Relaxed structures: amorphous Sb19Ge12Se41Te28

A learned potential made each cell by melting and quenching, and DFT then relaxed it at 0 K.

A cell of the glass, with its volume free (Ge12Sb18Se40Te27), relaxed in r2SCAN+rVV10:
97
Lattice="14.7166 0 0 0 14.7166 0 0 0 14.7166" pbc="T T T"
Sb 11.154 2.23 0.219
Ge 12.272 8.852 0.339
Ge 0.926 10.121 0.712
Se 9.669 4.274 0.992
Se 6.819 6.239 1.023
Se 10.178 7.922 0.987
Se 9.284 0.679 1.204
Ge 7.966 2.638 1.201
Se 1.022 12.439 1.227
Se 3.66 1.311 1.285
Ge 1.81 2.791 1.374
Te 9.411 11.866 1.445
Se 14.661 1.293 1.476
Te 3.104 8.988 1.577
Te 12.881 5.218 1.866
Sb 4.955 4.577 2.008
Sb 0.891 6.054 1.995
Se 13.812 9.248 2.1
Se 4.851 12.702 2.483
Ge 9.487 9.547 2.569
Ge 2.618 12.283 2.995
Se 6.692 2.946 3.161
Ge 7.095 6.866 3.28
Se 7.238 9.243 3.274
Se 8.367 12.846 3.571
Te 1.906 3.979 3.686
Se 12.913 3.65 3.846
Te 2.312 9.889 4.098
Sb 4.515 0.131 4.262
Se 11.447 0.657 4.266
Te 4.82 6.221 4.322
Se 1.998 14.105 4.397
Te 9.201 5.855 4.486
Se 10.868 9.473 4.54
Sb 10.773 12.86 4.605
Te 14.249 7.247 4.926
Se 8.416 1.887 5.839
Te 12.601 5.282 5.85
Te 5.915 11.138 5.855
Sb 9.113 8.226 6.029
Se 14.702 1.993 6.149
Ge 12.863 0.54 6.17
Se 13.598 13.009 6.377
Te 3.737 2.259 6.519
Te 5.501 13.736 6.673
Te 1.766 7.33 6.775
Se 9.468 12.926 6.941
Te 1.888 11.384 7.013
Sb 7.492 3.973 7.08
Te 12.821 9.811 7.176
Ge 9.341 0.536 7.545
Sb 1.776 0.559 7.46
Te 4.254 9.971 7.686
Te 11.09 7.491 8.037
Se 11.568 1.199 8.095
Te 1.5 5.084 8.352
Te 9.933 4.679 8.483
Sb 12.061 12.276 8.543
Sb 0.494 9.661 8.786
Se 6.493 2.79 9.177
Se 7.014 6.925 9.215
Se 0.941 1.874 9.645
Te 7.886 0.605 9.702
Se 6.324 11.481 9.98
Se 4.158 14.45 10.13
Sb 4.734 6.087 10.172
Te 12.773 4.9 10.285
Te 10.179 10.493 10.289
Se 14.224 11.838 10.262
Sb 3.818 11.867 10.56
Te 0.528 6.159 10.717
Se 3.662 8.391 10.742
Sb 8.211 5.199 10.804
Te 9.789 13.141 11.048
Ge 2.442 0.953 11.218
Sb 12.637 1.684 11.25
Sb 13.148 9.811 11.667
Se 9.758 6.954 12.009
Se 3.592 2.778 12.22
Te 10.067 2.452 12.286
Ge 6.643 11.443 12.32
Se 5.61 5.889 12.615
Se 14.306 2.946 12.802
Sb 11.507 5.297 12.894
Se 7.319 9.27 12.948
Te 1.133 9.676 12.908
Se 8.171 13.153 13.029
Se 1.689 14.25 12.974
Sb 4.866 8.39 13.137
Se 4.426 11.687 13.154
Se 12.609 14.464 13.212
Sb 4.88 1.104 13.716
Se 13.305 7.208 13.664
Ge 14.595 0.847 13.871
Te 12.103 11.175 13.894
Se 6.664 3.008 13.962
Se 1.84 4.648 14.628

A cell of the glass, with its volume free (Ge12Sb20Se42Te29), relaxed in r2SCAN+rVV10:
103
Lattice="15.0407 0 0 0 15.0407 0 0 0 15.0407" pbc="T T T"
Te 6.934 10.74 0.05
Se 3.027 2.34 0.122
Sb 0.65 12.696 0.085
Sb 14.476 5.047 0.249
Se 13.503 8.425 0.275
Te 2.009 6.276 0.62
Se 7.9 6.452 0.936
Se 1.506 10.324 0.914
Ge 3.02 0.106 1.086
Te 11.556 0.604 1.135
Ge 9.548 8.132 1.339
Te 12.559 11.372 1.699
Se 14.646 2.953 1.796
Te 9.987 4.013 2.067
Se 5.183 14.988 2.138
Te 5.126 10.959 2.255
Te 4.104 8.496 2.418
Se 11.397 7.198 2.504
Se 1.236 14.858 2.547
Se 5.812 3.758 2.668
Te 8.887 9.933 3.073
Te 11.092 13.136 3.266
Sb 1.805 2.691 3.37
Ge 5.548 1.663 3.772
Te 2.338 5.569 3.845
Sb 11.615 9.469 3.814
Se 5.951 7.426 3.903
Te 11.151 2.343 3.969
Sb 13.359 4.102 4.04
Sb 0.284 10.909 4.123
Ge 4.907 5.343 4.243
Se 14.878 8.357 4.196
Sb 7.317 13.408 4.515
Sb 3.346 12.958 4.577
Se 7.617 0.988 4.691
Sb 13.3 14.073 4.799
Se 8.945 5.42 5.127
Se 0.029 2.646 5.311
Te 3.891 1.971 5.765
Se 2.314 10.911 5.79
Se 13.483 11.694 5.916
Se 5.379 12.883 6.149
Te 1.96 14.929 6.225
Sb 0.628 7.147 6.424
Se 5.684 4.858 6.459
Se 8.852 13.355 6.55
Se 11.201 8.182 6.598
Sb 9.8 10.727 6.595
Ge 9.052 7.206 6.703
Se 3.185 7.814 6.741
Se 12.052 0.012 6.872
Te 12.52 4.936 6.89
Te 7.418 9.198 6.924
Sb 9.795 3.925 7.227
Ge 3.885 5.748 7.729
Te 0.483 12.828 7.94
Se 2.045 4.291 8.116
Te 14.531 9.097 8.133
Ge 13.765 14.789 8.53
Se 8.845 5.864 8.671
Sb 6.899 0.057 8.792
Ge 13.192 3.538 9.014
Te 2.824 13.978 8.982
Se 14.885 1.802 9.147
Se 7.06 2.682 9.057
Se 10.614 10.999 9.077
Se 6.756 11.91 9.3
Te 3.546 9.894 9.501
Se 9.366 14.79 9.608
Se 4.779 5.892 9.919
Se 11.143 3.104 10.003
Ge 8.996 12.418 10.006
Te 1.282 8.47 10.115
Se 14.23 5.363 10.183
Sb 11.85 6.423 10.496
Se 12.744 13.971 10.518
Sb 2.442 4.91 10.65
Te 3.098 12.035 11.196
Se 2.932 2.385 11.253
Se 12.678 8.801 11.436
Te 7.994 3.06 11.483
Te 5.713 14.93 11.493
Sb 6.081 12.11 11.851
Sb 13.213 0.987 12.037
Se 8.891 12.231 12.355
Sb 8.561 0.32 12.501
Te 14.653 11.463 12.752
Se 0.503 0.017 12.886
Se 11.336 5.815 13.002
Se 15.005 3.807 13.053
Te 1.725 7.459 13.137
Ge 1.598 2.11 13.229
Sb 5.678 2.851 13.196
Sb 7.421 6.789 13.45
Ge 11.919 8.064 13.539
Te 5.534 8.959 13.596
Te 11.504 14.383 13.682
Se 5.243 5.373 13.765
Ge 0.298 9.388 14.126
Se 9.937 9.198 14.25
Se 3.171 13.441 14.509
Te 7.811 1.988 14.818
Te 11.541 3.153 14.971

A cell of the glass, with its volume free (Ge12Sb18Se40Te27), relaxed in r2SCAN+rVV10:
97
Lattice="14.6377 0 0 0 14.6377 0 0 0 14.6377" pbc="T T T"
Sb 1.239 13.028 0.098
Sb 12.941 10.176 0.545
Se 10.416 10.833 0.803
Se 5.839 13.298 0.908
Se 6.252 2.603 0.974
Te 9.787 4.545 1.03
Ge 9.893 8.525 1.236
Se 14.256 4.392 1.351
Se 12.01 7.407 1.44
Ge 10.804 2.213 1.579
Te 5.925 5.685 1.597
Sb 3.91 1.485 1.818
Te 0.759 0.552 1.936
Te 5.622 8.437 2.006
Se 9.263 0.483 2.121
Se 0.744 11.235 2.756
Ge 7.53 1.95 2.877
Sb 5.439 11.684 2.907
Te 3.185 4.005 3.014
Se 8.936 7.93 3.309
Se 12.107 2.802 3.497
Ge 14.508 13.342 3.556
Se 12.141 13.477 3.564
Te 3.051 7.63 3.739
Se 8.258 3.965 3.924
Sb 11.423 7.519 4.022
Se 3.985 13.422 4.125
Se 11.775 10.068 4.203
Te 7.864 11.7 4.426
Se 6.315 0.775 4.481
Ge 2.346 11.79 4.513
Te 1.298 2.658 4.691
Ge 11.946 0.873 4.828
Te 0.774 6.889 5.385
Te 3.74 9.746 5.366
Se 0.855 13.229 5.728
Sb 5.22 2.819 5.953
Se 6.114 6.74 5.989
Sb 13.704 10.076 5.956
Ge 9.024 3.097 6.061
Te 9.82 0.638 6.298
Se 13.706 1.212 6.428
Ge 1.248 4.562 6.49
Te 10.908 4.758 6.7
Te 7.071 12.778 6.822
Te 8.902 9.08 7.018
Se 4.111 0.743 7.153
Te 12.136 12.016 7.247
Te 12.831 7.931 7.597
Se 7.248 3.087 7.652
Se 3.341 4.516 7.75
Sb 4.199 7.069 7.666
Sb 12.373 2.727 8.122
Sb 7.911 6.549 8.06
Sb 6.356 10.312 8.054
Se 1.599 10.423 8.055
Te 3.625 12.057 8.184
Se 14.483 4.248 8.436
Sb 10.962 9.503 8.997
Sb 14.276 13.002 8.975
Sb 2.793 1.68 9.181
Se 5.92 7.182 9.641
Se 6.753 14.364 9.597
Se 10.216 12.792 9.769
Se 13.237 0.395 10.239
Se 0.318 7.563 10.276
Ge 0.898 9.848 10.252
Se 4.772 2.676 10.532
Te 10.016 7.119 10.484
Se 7.152 10.545 10.525
Te 2.748 13.695 10.583
Te 9.799 2.046 10.675
Ge 8.069 12.762 10.738
Se 13.766 11.288 10.87
Se 3.088 5.556 11.488
Se 2.855 9.751 11.623
Sb 11.052 14.342 11.703
Sb 5.587 0.55 11.773
Te 7.564 4.789 12.043
Ge 1.967 7.527 12.003
Se 14.537 4.019 12.33
Sb 9.8 9.252 12.4
Te 1.379 0.638 12.824
Te 8.003 2.067 12.786
Te 12.506 8.607 12.85
Se 8.391 13.407 12.961
Te 5.268 5.481 13.417
Se 11.023 4.884 13.462
Te 5.956 11.442 13.743
Se 3.301 2.025 13.881
Ge 12.993 3.748 14.1
Se 8.5 7.775 14.14
Sb 1.544 4.871 14.212
Se 1.113 7.494 14.218
Se 13.386 12.698 14.247
Se 12.211 1.477 14.457
Te 4.081 9.592 14.593

A cell of the glass, with its volume free (Ge12Sb20Se42Te29), relaxed in r2SCAN+rVV10:
103
Lattice="14.8341 0 0 0 14.8341 0 0 0 14.8341" pbc="T T T"
Sb 8.251 10.813 0.01
Sb 10.507 14.305 0.063
Se 7.445 6.618 0.307
Se 2.939 8.092 0.57
Te 5.974 12.434 0.725
Se 1.225 13.972 0.654
Se 14.675 5.723 0.858
Sb 3.005 2.183 1.258
Sb 12.646 7.806 1.273
Se 13.762 11.109 1.415
Se 6.854 3.335 1.566
Se 12.417 0.341 1.774
Se 10.948 5.896 1.791
Se 9.876 12.181 1.811
Ge 6.646 0.96 1.868
Sb 9.079 7.716 2.092
Sb 9.34 3.036 2.422
Se 0.763 2.33 2.54
Te 3.624 4.731 2.526
Se 2.75 11.507 2.612
Ge 0.956 4.728 2.652
Te 5.882 9.386 2.81
Ge 11.838 11.147 2.793
Sb 0.437 12.671 2.906
Se 8.698 0.575 3.082
Te 4.489 0.411 3.229
Se 11.579 8.902 3.522
Se 12.576 3.191 3.606
Te 7.573 6.457 4.17
Te 3.794 8.036 4.179
Se 7.66 12.675 4.574
Se 0.42 5.881 4.669
Ge 2.557 10.352 4.669
Te 7.79 10.162 4.78
Se 12.048 12.455 4.771
Sb 5.458 2.895 4.922
Te 9.161 4.288 4.993
Sb 13.242 1.254 5.34
Ge 13.267 4.701 5.285
Se 0.305 10.597 5.327
Se 1.449 14.253 5.431
Te 2.841 2.952 6.023
Te 11.49 6.363 6.134
Te 11.046 10.721 6.437
Te 5.957 13.387 6.423
Te 10.687 1.224 6.498
Se 3.855 10.996 6.583
Se 6.198 4.82 6.738
Te 6.949 1.179 6.794
Se 14.133 3.142 6.937
Sb 5.046 8.609 6.886
Ge 1.062 12.329 7.142
Te 2.931 0.488 7.276
Se 13.422 7.517 7.465
Te 2.769 7.088 7.593
Se 13.713 13.64 7.895
Te 9.694 12.503 7.997
Sb 4.21 4.716 8.393
Te 7.857 6.95 8.4
Sb 0.271 1.182 9.146
Ge 10.935 1.83 9.05
Te 5.41 1.329 9.226
Se 10.487 4.14 9.296
Te 1.176 9.938 9.448
Se 4.271 12.856 9.601
Se 5.082 9.143 9.706
Sb 11.84 13.149 9.717
Te 12.537 7.356 9.84
Te 9.284 8.895 9.757
Se 9.182 0.588 10.02
Te 1.313 3.856 10.052
Sb 7.671 2.942 10.177
Sb 12.993 4.564 10.203
Te 6.2 5.732 10.339
Ge 3.43 10.831 10.337
Se 12.441 10.734 10.386
Se 12.826 1.534 10.542
Ge 7.095 10.157 10.661
Te 6.696 12.706 11.15
Se 1.251 14.635 11.195
Sb 14.689 11.257 11.58
Te 3.541 0.667 11.885
Sb 3.374 3.502 11.889
Se 9.361 5.788 11.934
Se 3.242 7.119 11.896
Te 9.189 12.286 12.62
Se 6.91 2.673 12.658
Se 13.029 5.276 12.71
Se 3.265 10.944 12.732
Se 6.823 9.034 12.807
Se 10.666 2.139 13.126
Te 14.521 8.896 13.121
Ge 2.278 8.81 13.23
Ge 8.696 7.563 13.349
Se 14.479 1.882 13.54
Se 12.505 13.406 13.479
Sb 8.885 3.97 13.807
Se 2.002 4.264 13.988
Te 10.837 8.972 13.956
Sb 3.989 6.036 14.212
Sb 12.619 3.417 14.476
Se 6.592 14.722 14.574
Ge 13.936 14.793 14.82

A cell of the glass, with its volume free (Ge12Sb18Se40Te27), relaxed in r2SCAN+rVV10:
97
Lattice="14.7689 0 0 0 14.7689 0 0 0 14.7689" pbc="T T T"
Te 6.58 0.642 0.049
Ge 5.826 5.592 0.116
Se 13.996 11.668 0.339
Se 4.698 7.634 0.548
Sb 0.257 8.361 0.461
Sb 11.203 7.776 0.616
Sb 10.002 11.337 1.318
Sb 5.132 13.385 1.455
Te 4.427 2.096 1.654
Ge 14.123 4.5 1.694
Se 1.568 3.713 2.095
Sb 8.988 0.045 2.164
Te 6.221 4.084 2.219
Ge 14.664 12.712 2.367
Te 13.54 6.855 2.535
Se 11.498 9.543 2.49
Te 1.229 0.237 2.578
Se 12.623 2.881 2.642
Se 9.662 5.664 2.962
Sb 3.47 10.373 3.007
Se 5.912 9.022 3.218
Te 7.152 13.004 3.34
Te 12.803 14.211 3.519
Se 2.115 8.25 3.605
Se 10.492 13.092 3.689
Se 0.656 11.004 3.756
Ge 10.989 3.951 3.974
Sb 3.982 6.563 4.133
Se 9.66 2.205 4.833
Te 1.482 5.245 5.002
Te 8.349 6.247 5.093
Sb 4.152 14.693 5.26
Se 1.583 0.125 5.428
Ge 5.744 9.498 5.531
Se 3.969 11.151 5.465
Se 4.126 2.51 5.732
Se 12.213 4.907 5.763
Sb 14.294 12.799 5.948
Se 4.815 7.457 6.492
Te 11.874 11.156 6.536
Se 14.37 7.856 6.581
Ge 10.254 5.739 6.82
Te 6.363 2.867 6.886
Te 7.603 10.443 7.079
Sb 10.775 2.131 7.226
Te 1.645 4.361 7.547
Sb 2.477 9.153 7.451
Te 9.087 14.664 7.634
Te 13.474 0.236 7.678
Se 10.857 7.843 7.7
Se 4.85 13.917 7.661
Ge 13.638 9.807 7.824
Se 0.752 11.3 8.104
Se 9.385 4.156 8.362
Ge 0.323 6.437 8.41
Te 7.75 8.208 8.65
Ge 5.43 1.228 8.669
Se 4.167 10.339 9.043
Sb 11.118 13.471 9.252
Se 13.298 5.453 9.667
Se 1.719 7.874 9.671
Sb 0.694 14.435 9.702
Se 3.494 2.134 9.761
Ge 11.899 7.35 9.799
Ge 5.449 8.517 9.834
Se 6.634 5.311 9.88
Se 4.454 6.292 9.868
Se 13.131 9.369 10.122
Se 10.933 1.028 10.558
Te 8.784 12.042 10.562
Te 6.853 0.678 10.77
Te 0.268 2.212 10.869
Te 3.487 13.045 11.305
Te 10.332 4.309 11.542
Se 10.259 7.009 11.491
Se 13.786 13.44 11.501
Ge 12.963 0.901 11.761
Te 10.428 10.184 11.777
Sb 4.268 0.927 11.972
Se 5.935 9.079 12.085
Sb 7.166 4.094 12.156
Sb 3.841 7.75 12.821
Se 2.081 9.792 13.046
Se 4.673 4.543 13.107
Se 12.979 8.491 13.63
Te 14.087 4.395 13.817
Se 7.978 5.926 13.906
Sb 3.01 12.051 13.91
Se 1.212 6.306 13.958
Te 8.986 9.487 14.055
Te 12.553 1.669 14.249
Te 10.303 3.456 14.183
Te 9.017 13.883 14.229
Sb 1.926 2.846 14.403
Se 0.943 0.477 14.587
Se 5.481 11.44 14.55
Se 11.876 12.607 14.641

A cell of the glass, with its volume free (Ge12Sb20Se42Te29), relaxed in r2SCAN+rVV10:
103
Lattice="14.921 0 0 0 14.921 0 0 0 14.921" pbc="T T T"
Sb 3.746 1.51 0.163
Sb 7.078 13.92 0.152
Sb 4.842 5.351 0.3
Te 2.84 13.779 0.545
Ge 8.483 4.953 0.632
Se 11.109 11.798 0.553
Sb 4.423 11.001 1.028
Se 10.123 3.317 1.085
Se 1.763 10.303 1.282
Se 1.866 6.4 1.362
Te 1.624 2.554 1.772
Sb 14.233 14.218 1.96
Se 5.433 1.82 2.138
Se 13.345 4.962 2.134
Ge 2.65 8.435 2.335
Se 5.019 8.676 2.313
Te 12.987 11.587 2.282
Sb 9.143 11.654 2.317
Sb 13.69 7.541 2.37
Se 8.36 14.124 2.38
Te 10.905 8.292 2.471
Se 7.474 5.263 2.766
Se 4.794 12.489 3.159
Te 12.304 0.749 3.481
Ge 3.579 2.532 3.465
Sb 9.971 4.396 3.517
Se 0.964 13.766 3.882
Te 3.811 5 4.259
Te 7.632 7.854 4.286
Te 10.935 12.436 4.443
Se 8.894 2.227 4.452
Se 1.982 7.988 4.589
Sb 14.124 2.605 4.652
Te 10.358 7.582 5.099
Sb 4.886 10.772 5.101
Te 13.481 7.189 5.407
Te 3.128 1.018 5.521
Te 7.748 10.393 5.544
Se 12.169 4.005 5.62
Sb 6.424 14.517 5.582
Te 13.645 9.891 5.814
Te 1.641 10.233 5.795
Sb 14.15 13.868 5.901
Te 5.733 4.418 6.131
Te 9.143 13.885 6.258
Sb 10.486 1.989 6.463
Se 14.39 1.337 6.896
Se 5.077 12.661 6.898
Ge 4.592 2.276 7.275
Te 1.349 5.879 7.258
Se 4.632 8.088 7.44
Se 1.268 12.974 7.353
Se 8.992 3.787 7.689
Se 6.469 0.925 7.82
Ge 10.846 11.228 7.913
Se 8.938 8.341 8.515
Sb 7.046 10.19 8.494
Se 12.169 13.308 8.477
Sb 3.999 5.543 8.564
Sb 2.503 8.925 8.567
Se 12.446 7.624 8.865
Te 14.851 4.499 9.093
Se 3.417 2.866 9.198
Te 10.846 4.644 9.185
Se 8.829 12.066 9.236
Te 0.937 14.271 9.556
Ge 12.028 9.839 9.674
Te 3.728 11.162 9.913
Se 9.645 0.61 10.063
Te 6.519 5.578 10.24
Ge 13.724 12.88 10.224
Se 14.2 10.547 10.341
Se 13.26 2.092 10.721
Ge 10.93 2.512 10.692
Se 2.801 6.859 10.676
Te 13.677 6.376 10.816
Ge 8.999 8.483 10.883
Te 6.077 13.509 11.085
Se 6.954 9.574 11.466
Se 10.852 9.636 11.829
Te 9.006 6.095 11.948
Ge 4.68 6.183 11.978
Sb 8.319 11.865 12.025
Te 6.08 1.186 12.088
Ge 8.65 1.046 12.184
Se 1.258 1.131 12.385
Te 2.939 10.332 12.419
Sb 2.557 13.751 12.643
Te 12.91 13.511 12.672
Ge 13.805 1.037 12.795
Se 9.943 2.941 12.818
Se 0.854 11.836 12.882
Se 3.618 4.362 13.13
Se 0.214 4.761 13.365
Se 9.323 14.311 13.738
Se 5.202 7.562 13.838
Sb 0.879 7.199 13.925
Se 6.858 4.036 14.135
Sb 12.749 4.796 14.496
Te 9.348 7.214 14.532
Se 13.329 7.777 14.481
Se 13.135 2.012 14.801
Se 7.331 11.358 14.785
